Relaxed crystal structures

CdAlBiTe (Pmn21), relaxed in r2SCAN+rVV10:
{"group": "Pmn2_1", "cell": {"a": 4.511, "b": 9.075, "c": 6.452}, "sites": [["Cd", "2a", 0, 0.1425, 0], ["Al", "2a", 0, 0.6208, 0.9782], ["Bi", "2a", 0, 0.3833, 0.7187], ["Te", "2a", 0, 0.8725, 0.7678]]}
